Relaxed structures from a DFT study of interstitial He at the 1/2⟨111⟩ 71° mixed dislocation in Mo (Im-3m)

They can include metastable forms and reference structures, such as a clean host or a free molecule. Learned potentials proposed many of the starting structures, and made any amorphous part.

The defect in the perfect supercell (HeMo216), relaxed in PBEsol with the first 21 atoms held:
217
Lattice="20.444 0 -0.9035 11.4997 19.9182 0 0 0 8.1315" pbc="T T T"
Mo 11.5 11.066 0
Mo 19.166 15.492 0
Mo 10.222 8.853 0.904
Mo 25.555 13.279 0.904
Mo 21.722 15.492 0.904
Mo 8.944 11.066 1.807
Mo 20.444 17.705 1.807
Mo 11.5 11.066 2.711
Mo 19.166 15.492 2.711
Mo 10.222 8.853 3.614
Mo 25.555 13.279 3.614
Mo 21.722 15.492 3.614
Mo 8.944 11.066 4.518
Mo 20.444 17.705 4.518
Mo 11.5 11.066 5.421
Mo 19.166 15.492 5.421
Mo 10.222 8.853 6.325
Mo 25.555 13.279 6.325
Mo 21.722 15.492 6.325
Mo 8.944 11.066 7.228
Mo 20.444 17.705 7.228
Mo 7.669 0 0
Mo 19.042 2.111 -0.04
Mo 3.85 2.213 -0.007
Mo 11.496 2.213 0
Mo 7.668 4.427 0
Mo 15.324 4.427 0.001
Mo 11.498 6.64 0
Mo 19.159 6.657 0.008
Mo 7.667 8.854 0
Mo 15.33 8.856 0
Mo 23.003 8.862 -0.001
Mo 19.165 11.071 0
Mo 15.332 13.278 0
Mo 23 13.281 0
Mo 11.499 15.489 0
Mo 26.831 15.488 -0.001
Mo 15.337 17.698 -0.003
Mo 22.997 17.704 -0.001
Mo 11.505 19.907 -0.001
Mo 26.822 19.912 -0.001
He 20.46 3.307 0.458
Mo 10.222 0 0.903
Mo 6.396 2.213 0.902
Mo 14.047 2.212 0.904
Mo 2.573 4.437 0.902
Mo 10.221 4.428 0.904
Mo 17.868 4.436 0.905
Mo 6.391 6.643 0.904
Mo 14.051 6.642 0.903
Mo 21.728 6.657 0.895
Mo 17.884 8.86 0.904
Mo 6.39 11.067 0.904
Mo 14.053 11.067 0.903
Mo 21.722 11.072 0.903
Mo 10.222 13.277 0.903
Mo 17.888 13.281 0.903
Mo 14.055 15.489 0.904
Mo 10.22 17.697 0.901
Mo 17.892 17.701 0.904
Mo 25.55 17.701 0.903
Mo 14.074 19.896 0.903
Mo 29.369 19.896 0.905
Mo 12.774 -0.001 1.806
Mo 1.406 2.102 1.849
Mo 8.947 2.213 1.806
Mo 16.593 2.213 1.815
Mo 5.118 4.428 1.805
Mo 12.775 4.427 1.807
Mo 8.944 6.641 1.807
Mo 16.602 6.646 1.808
Mo 5.114 8.855 1.808
Mo 12.776 8.855 1.806
Mo 20.446 8.865 1.809
Mo 16.608 11.07 1.806
Mo 24.279 11.07 1.806
Mo 12.777 13.278 1.807
Mo 20.443 13.282 1.807
Mo 8.943 15.488 1.807
Mo 16.611 15.488 1.808
Mo 24.276 15.491 1.806
Mo 12.778 17.698 1.81
Mo 28.105 17.698 1.809
Mo 16.621 19.912 1.808
Mo 31.934 19.906 1.809
Mo 20.436 4.535 1.925
Mo 7.672 -0.001 2.711
Mo 3.861 2.205 2.717
Mo 11.496 2.214 2.711
Mo 19.159 2.203 2.724
Mo 7.668 4.428 2.71
Mo 15.328 4.427 2.71
Mo 3.836 6.646 2.713
Mo 11.498 6.641 2.711
Mo 19.156 6.664 2.72
Mo 7.668 8.854 2.711
Mo 15.329 8.856 2.711
Mo 23.002 8.861 2.708
Mo 19.165 11.073 2.71
Mo 7.666 13.278 2.71
Mo 15.332 13.279 2.711
Mo 23 13.28 2.711
Mo 11.499 15.489 2.711
Mo 26.831 15.49 2.709
Mo 15.336 17.698 2.711
Mo 22.998 17.704 2.71
Mo 26.826 19.914 2.711
Mo 10.221 0 3.614
Mo 6.397 2.215 3.616
Mo 14.049 2.213 3.614
Mo 21.721 2.218 3.622
Mo 2.568 4.426 3.613
Mo 10.22 4.426 3.615
Mo 17.87 4.431 3.621
Mo 6.391 6.642 3.614
Mo 14.051 6.641 3.613
Mo 21.733 6.664 3.622
Mo 17.88 8.865 3.612
Mo 6.39 11.067 3.615
Mo 14.053 11.067 3.614
Mo 21.723 11.073 3.614
Mo 10.221 13.277 3.614
Mo 17.887 13.28 3.614
Mo 14.055 15.49 3.615
Mo 10.218 17.698 3.615
Mo 17.89 17.703 3.615
Mo 25.55 17.702 3.613
Mo 14.068 19.897 3.627
Mo 29.381 19.913 3.614
Mo 8.943 2.213 4.517
Mo 16.605 2.209 4.514
Mo 5.117 4.427 4.516
Mo 12.774 4.429 4.517
Mo 20.445 4.44 4.518
Mo 8.945 6.641 4.518
Mo 16.604 6.644 4.52
Mo 5.115 8.857 4.517
Mo 12.775 8.853 4.517
Mo 20.443 8.867 4.517
Mo 16.609 11.068 4.518
Mo 24.278 11.069 4.518
Mo 12.777 13.278 4.518
Mo 20.444 13.282 4.517
Mo 8.944 15.488 4.518
Mo 16.611 15.49 4.518
Mo 24.276 15.491 4.517
Mo 12.776 17.701 4.519
Mo 28.106 17.699 4.514
Mo 16.618 19.915 4.52
Mo 24.272 19.915 4.517
Mo 3.837 2.21 5.424
Mo 11.499 2.213 5.421
Mo 19.162 2.216 5.414
Mo 7.668 4.429 5.422
Mo 15.324 4.426 5.423
Mo 3.838 6.644 5.419
Mo 11.498 6.64 5.421
Mo 19.155 6.664 5.413
Mo 7.668 8.854 5.421
Mo 15.328 8.855 5.422
Mo 23.006 8.866 5.422
Mo 19.166 11.072 5.422
Mo 7.666 13.278 5.42
Mo 15.332 13.28 5.421
Mo 23 13.281 5.421
Mo 11.499 15.488 5.421
Mo 26.831 15.489 5.42
Mo 15.336 17.698 5.425
Mo 22.997 17.703 5.421
Mo 11.5 19.909 5.421
Mo 19.17 19.916 5.422
Mo 26.825 19.914 5.419
Mo 10.221 0 6.324
Mo 6.394 2.214 6.324
Mo 14.046 2.214 6.322
Mo 2.573 4.431 6.319
Mo 10.221 4.427 6.324
Mo 17.873 4.427 6.324
Mo 6.392 6.642 6.325
Mo 14.051 6.642 6.325
Mo 21.731 6.665 6.315
Mo 17.885 8.861 6.328
Mo 6.39 11.067 6.325
Mo 14.054 11.067 6.323
Mo 21.723 11.073 6.325
Mo 10.222 13.278 6.324
Mo 17.888 13.28 6.324
Mo 14.054 15.489 6.324
Mo 10.221 17.701 6.325
Mo 17.892 17.703 6.325
Mo 25.551 17.702 6.324
Mo 14.059 19.915 6.324
Mo 29.376 19.898 6.312
Mo 20.442 4.533 7.109
Mo 1.284 2.204 7.215
Mo 8.947 2.214 7.227
Mo 16.584 2.204 7.223
Mo 5.114 4.428 7.228
Mo 12.773 4.428 7.228
Mo 8.945 6.641 7.228
Mo 16.607 6.646 7.226
Mo 5.114 8.856 7.228
Mo 12.775 8.854 7.228
Mo 20.442 8.864 7.226
Mo 16.608 11.07 7.228
Mo 24.279 11.07 7.229
Mo 12.776 13.278 7.228
Mo 20.444 13.282 7.228
Mo 8.943 15.489 7.227
Mo 16.611 15.491 7.23
Mo 24.276 15.491 7.227
Mo 12.78 17.7 7.228
Mo 28.104 17.697 7.227
Mo 16.616 19.914 7.227
Mo 24.272 19.916 7.228
Mo 3.84 6.647 8.13
Mo 7.666 13.278 8.131

The defect in the perfect supercell (HeMo216), relaxed in PBEsol with the first 18 atoms held:
217
Lattice="20.444 0 -0.9035 11.4997 19.9182 0 0 0 8.1315" pbc="T T T"
Mo 11.5 11.066 0
Mo 19.166 15.492 0
Mo 10.222 8.853 0.904
Mo 25.555 13.279 0.904
Mo 21.722 15.492 0.904
Mo 8.944 11.066 1.807
Mo 11.5 11.066 2.711
Mo 19.166 15.492 2.711
Mo 10.222 8.853 3.614
Mo 25.555 13.279 3.614
Mo 21.722 15.492 3.614
Mo 8.944 11.066 4.518
Mo 11.5 11.066 5.421
Mo 19.166 15.492 5.421
Mo 10.222 8.853 6.325
Mo 25.555 13.279 6.325
Mo 21.722 15.492 6.325
Mo 8.944 11.066 7.228
Mo 19.073 2.167 -0.115
Mo 7.671 -0.001 -0.001
Mo 3.858 2.213 -0.013
Mo 11.497 2.213 0
Mo 7.669 4.427 -0.001
Mo 15.325 4.43 -0.001
Mo 11.498 6.64 0.001
Mo 19.158 6.657 -0.008
Mo 7.667 8.855 0.001
Mo 15.331 8.856 0
Mo 23.004 8.861 -0.002
Mo 19.166 11.07 0
Mo 7.666 13.278 0
Mo 15.332 13.279 -0.001
Mo 22.999 13.28 0.001
Mo 11.5 15.488 0.001
Mo 26.831 15.488 0.001
Mo 15.338 17.697 -0.003
Mo 22.997 17.703 0
Mo 11.507 19.908 0
Mo 26.824 19.911 0
Mo 10.223 -0.001 0.903
Mo 6.398 2.213 0.902
Mo 14.047 2.214 0.904
Mo 2.562 4.44 0.902
Mo 10.221 4.428 0.903
Mo 17.871 4.437 0.905
Mo 6.391 6.643 0.903
Mo 14.052 6.643 0.904
Mo 21.731 6.668 0.901
Mo 17.886 8.861 0.903
Mo 6.39 11.066 0.904
Mo 14.054 11.067 0.903
Mo 21.723 11.073 0.904
Mo 10.222 13.277 0.904
Mo 17.888 13.281 0.903
Mo 14.056 15.488 0.903
Mo 10.219 17.699 0.901
Mo 17.893 17.701 0.903
Mo 25.551 17.702 0.904
Mo 14.077 19.899 0.898
Mo 29.378 19.904 0.911
He 20.16 2.758 1.363
Mo 12.773 -0.002 1.807
Mo 1.44 2.157 1.76
Mo 8.948 2.213 1.806
Mo 16.593 2.211 1.801
Mo 5.119 4.43 1.803
Mo 12.775 4.428 1.808
Mo 20.468 4.59 1.847
Mo 8.945 6.641 1.807
Mo 16.606 6.649 1.805
Mo 5.114 8.856 1.808
Mo 12.776 8.854 1.807
Mo 20.444 8.866 1.808
Mo 16.609 11.07 1.806
Mo 24.279 11.07 1.808
Mo 12.776 13.278 1.808
Mo 20.443 13.282 1.808
Mo 8.944 15.489 1.807
Mo 16.612 15.489 1.807
Mo 24.276 15.491 1.807
Mo 12.78 17.697 1.81
Mo 20.445 17.704 1.808
Mo 28.106 17.698 1.808
Mo 16.623 19.913 1.806
Mo 7.672 -0.001 2.71
Mo 3.863 2.208 2.712
Mo 11.496 2.213 2.711
Mo 7.669 4.429 2.71
Mo 15.326 4.428 2.714
Mo 3.839 6.646 2.714
Mo 11.498 6.641 2.711
Mo 19.16 6.667 2.716
Mo 7.668 8.854 2.711
Mo 15.33 8.857 2.712
Mo 23.003 8.863 2.711
Mo 19.166 11.073 2.711
Mo 7.666 13.277 2.711
Mo 15.333 13.279 2.712
Mo 23 13.281 2.711
Mo 11.5 15.488 2.71
Mo 26.831 15.489 2.71
Mo 15.336 17.7 2.711
Mo 22.998 17.703 2.71
Mo 11.499 19.898 2.71
Mo 26.822 19.915 2.712
Mo 19.07 2.162 2.83
Mo 10.222 0 3.614
Mo 6.399 2.214 3.615
Mo 14.047 2.213 3.613
Mo 2.568 4.428 3.614
Mo 10.222 4.427 3.614
Mo 17.881 4.44 3.617
Mo 6.391 6.642 3.614
Mo 14.052 6.643 3.614
Mo 21.733 6.662 3.627
Mo 17.883 8.861 3.616
Mo 6.39 11.067 3.615
Mo 14.054 11.066 3.613
Mo 21.722 11.071 3.615
Mo 10.221 13.277 3.614
Mo 17.888 13.28 3.614
Mo 14.056 15.49 3.614
Mo 10.22 17.695 3.617
Mo 17.89 17.703 3.615
Mo 25.55 17.701 3.614
Mo 14.066 19.903 3.621
Mo 29.372 19.897 3.624
Mo 1.288 2.215 4.529
Mo 8.944 2.214 4.517
Mo 16.585 2.211 4.527
Mo 5.116 4.426 4.518
Mo 12.773 4.429 4.517
Mo 20.441 4.428 4.526
Mo 8.945 6.641 4.517
Mo 16.607 6.648 4.516
Mo 5.113 8.856 4.519
Mo 12.776 8.855 4.518
Mo 20.443 8.862 4.52
Mo 16.61 11.068 4.518
Mo 24.279 11.069 4.519
Mo 12.778 13.278 4.518
Mo 20.445 13.282 4.518
Mo 8.944 15.488 4.518
Mo 16.612 15.49 4.518
Mo 24.276 15.49 4.517
Mo 12.777 17.702 4.516
Mo 20.445 17.704 4.517
Mo 28.104 17.694 4.517
Mo 16.618 19.916 4.517
Mo 24.272 19.915 4.517
Mo 3.84 2.212 5.42
Mo 11.498 2.213 5.421
Mo 19.154 2.206 5.422
Mo 7.669 4.43 5.421
Mo 15.326 4.43 5.421
Mo 3.835 6.643 5.421
Mo 11.498 6.641 5.421
Mo 19.167 6.647 5.425
Mo 7.667 8.853 5.422
Mo 15.329 8.854 5.422
Mo 23.003 8.861 5.424
Mo 19.167 11.072 5.422
Mo 7.667 13.278 5.421
Mo 15.333 13.279 5.421
Mo 23 13.28 5.422
Mo 11.5 15.488 5.421
Mo 26.831 15.49 5.421
Mo 15.337 17.7 5.422
Mo 22.998 17.704 5.421
Mo 11.505 19.901 5.429
Mo 19.171 19.916 5.421
Mo 26.822 19.912 5.422
Mo 2.56 -0.001 6.319
Mo 10.222 0 6.324
Mo 6.395 2.214 6.322
Mo 14.042 2.215 6.325
Mo 2.564 4.431 6.324
Mo 10.221 4.427 6.324
Mo 17.876 4.441 6.318
Mo 6.393 6.643 6.325
Mo 14.051 6.643 6.325
Mo 21.723 6.648 6.325
Mo 17.886 8.86 6.324
Mo 6.389 11.067 6.325
Mo 14.055 11.067 6.324
Mo 21.723 11.072 6.325
Mo 10.222 13.277 6.324
Mo 17.888 13.28 6.324
Mo 14.054 15.489 6.324
Mo 10.221 17.698 6.327
Mo 17.894 17.703 6.324
Mo 25.55 17.7 6.326
Mo 29.374 19.898 6.318
Mo 12.773 -0.002 7.229
Mo 1.277 2.211 7.22
Mo 8.947 2.214 7.226
Mo 16.585 2.209 7.221
Mo 5.114 4.429 7.226
Mo 12.773 4.429 7.229
Mo 20.45 4.437 7.215
Mo 8.944 6.641 7.228
Mo 16.608 6.643 7.23
Mo 5.114 8.855 7.228
Mo 12.776 8.854 7.228
Mo 20.445 8.862 7.227
Mo 16.609 11.069 7.228
Mo 24.278 11.068 7.23
Mo 12.776 13.278 7.229
Mo 20.444 13.282 7.229
Mo 8.943 15.487 7.229
Mo 16.611 15.492 7.229
Mo 24.277 15.492 7.227
Mo 12.781 17.698 7.231
Mo 20.446 17.704 7.228
Mo 28.106 17.698 7.23
Mo 16.618 19.913 7.225
Mo 3.837 6.646 8.131
